Relaxed structures: SrFI on PtSe2

In the stack, the two sheets are strained by up to about 3% to share a cell.

The stack (F20I20Pt15Se30Sr20), relaxed in r2SCAN+rVV10:
105
Lattice="13.3084 0 0 -0.2556 13.3059 0 0 0 26.3202" pbc="T T F"
Se 7.694 0.281 7.001
Se 4.128 1.17 7
Se 0.561 2.06 6.999
Se 10.305 2.948 7.001
Se 6.739 3.835 6.998
Se 3.171 4.724 6.996
Se 12.914 5.61 6.998
Se 9.348 6.497 6.998
Se 5.781 7.385 7
Se 2.216 8.271 7.005
Se 11.959 9.158 7.005
Se 8.393 10.046 7.005
Se 4.828 10.931 7.007
Se 1.263 11.815 7.003
Se 11.004 12.701 7
Pt 0 0 8.324
Pt 9.744 0.886 8.322
Pt 6.178 1.774 8.321
Pt 2.612 2.663 8.321
Pt 12.354 3.55 8.323
Pt 8.788 4.437 8.323
Pt 5.22 5.322 8.322
Pt 1.654 6.208 8.324
Pt 11.396 7.095 8.325
Pt 7.831 7.983 8.326
Pt 4.266 8.87 8.332
Pt 0.7 9.757 8.334
Pt 10.442 10.644 8.333
Pt 6.876 11.532 8.334
Pt 3.31 12.419 8.331
Se 2.048 0.61 9.645
Se 11.794 1.495 9.638
Se 8.232 2.377 9.638
Se 4.667 3.26 9.642
Se 1.098 4.146 9.65
Se 7.264 5.921 9.65
Se 3.698 6.805 9.648
Se 0.134 7.692 9.649
Se 10.835 5.034 9.655
Se 9.88 8.58 9.652
Se 6.317 9.469 9.658
Se 2.751 10.357 9.663
Se 12.492 11.246 9.661
Se 8.925 12.134 9.66
Se 5.357 13.026 9.657
I 11.607 0.828 13.337
I 7.582 2.164 13.337
I 3.564 3.498 13.326
I 12.862 4.829 13.316
I 8.851 6.159 13.316
I 4.835 7.491 13.322
I 0.814 8.824 13.322
I 10.101 10.153 13.318
I 6.084 11.477 13.318
I 2.066 12.803 13.327
Sr 4.955 0.834 14.973
Sr 0.937 2.166 14.974
Sr 10.228 3.497 14.974
Sr 6.209 4.828 14.973
Sr 2.191 6.158 14.973
Sr 11.482 7.489 14.972
Sr 7.464 8.82 14.972
Sr 3.446 10.15 14.972
Sr 12.736 11.479 14.972
Sr 8.717 12.809 14.973
F 0.31 0.171 16.323
F 6.963 0.17 16.319
F 2.945 1.501 16.318
F 9.599 1.502 16.323
F 5.58 2.832 16.323
F 12.236 2.833 16.317
F 1.562 4.163 16.323
F 8.218 4.164 16.317
F 4.199 5.494 16.317
F 10.854 5.493 16.323
F 0.181 6.824 16.317
F 6.836 6.823 16.323
F 2.818 8.154 16.323
F 9.472 8.154 16.317
F 5.454 9.485 16.318
F 12.108 9.485 16.323
F 1.435 10.815 16.319
F 8.09 10.815 16.323
F 4.072 12.146 16.323
F 10.725 12.145 16.319
Sr 11.609 0.835 17.669
Sr 7.591 2.166 17.669
Sr 3.573 3.496 17.67
Sr 12.864 4.827 17.67
Sr 8.846 6.158 17.67
Sr 4.828 7.489 17.67
Sr 0.81 8.819 17.669
Sr 10.1 10.15 17.669
Sr 6.082 11.48 17.67
Sr 2.064 12.81 17.669
I 4.956 0.835 19.32
I 0.938 2.166 19.32
I 10.228 3.496 19.32
I 6.21 4.827 19.32
I 2.192 6.157 19.32
I 11.482 7.488 19.32
I 7.464 8.818 19.32
I 3.446 10.149 19.32
I 12.736 11.48 19.32
I 8.718 12.81 19.32
